Relaxed structures from a DFT study of the etch step CH3Cl(g) → CH3 (on 3 Mo) + Cl (on 3 Mo) (CH3Cl breaking its C-Cl bond) on bare Mo(110)

They can include metastable forms and reference structures, such as a clean host or a free molecule. Learned potentials proposed many of the starting structures, and made any amorphous part.

A slab (CClH3Mo64), relaxed in r2SCAN+rVV10 with the first 32 atoms held:
69
Lattice="10.8912 0 0 -3.6304 10.2683 0 0 0 22.5" pbc="T T F"
Mo 0.908 1.284 6
Mo 3.63 1.284 6
Mo 6.353 1.284 6
Mo 9.076 1.284 6
Mo 0 3.851 6
Mo 2.723 3.851 6
Mo 5.446 3.851 6
Mo 8.168 3.851 6
Mo -0.908 6.418 6
Mo 1.815 6.418 6
Mo 4.538 6.418 6
Mo 7.261 6.418 6
Mo -1.815 8.985 6
Mo 0.908 8.985 6
Mo 3.63 8.985 6
Mo 6.353 8.985 6
Mo 0 0 8.223
Mo 2.723 0 8.223
Mo 5.446 0 8.223
Mo 8.168 0 8.223
Mo -0.908 2.567 8.223
Mo 1.815 2.567 8.223
Mo 4.538 2.567 8.223
Mo 7.261 2.567 8.223
Mo -1.815 5.134 8.223
Mo 0.908 5.134 8.223
Mo 3.63 5.134 8.223
Mo 6.353 5.134 8.223
Mo -2.723 7.701 8.223
Mo 0 7.701 8.223
Mo 2.723 7.701 8.223
Mo 5.446 7.701 8.223
Mo 3.628 1.284 10.448
Mo 3.633 8.986 10.446
Mo 0.907 1.284 10.456
Mo 6.351 1.285 10.454
Mo 9.074 1.282 10.457
Mo 2.725 3.849 10.454
Mo 0.002 3.853 10.457
Mo 5.446 3.851 10.451
Mo 8.17 3.851 10.456
Mo -0.909 6.418 10.457
Mo 1.816 6.416 10.453
Mo 4.525 6.425 10.459
Mo 7.261 6.416 10.45
Mo -1.815 8.985 10.451
Mo 0.918 8.975 10.46
Mo 6.354 8.983 10.455
Mo 2.724 0.003 12.588
Mo 5.444 0.018 12.561
Mo 8.178 0.012 12.58
Mo 1.815 2.56 12.59
Mo 4.536 2.568 12.59
Mo 7.261 2.569 12.591
Mo 9.98 2.565 12.595
Mo 0.896 5.115 12.576
Mo 3.634 5.117 12.577
Mo 6.352 5.135 12.587
Mo 9.071 5.129 12.59
Mo -2.723 7.7 12.587
Mo -0.021 7.703 12.576
Mo 5.453 7.706 12.572
Mo -3.627 10.267 12.591
Mo 2.727 7.696 12.679
Cl 2.436 7.548 15.217
H 2.356 9.86 15.744
H 4.025 9.202 15.819
C 2.985 9.042 16.089
H 2.856 8.845 17.149
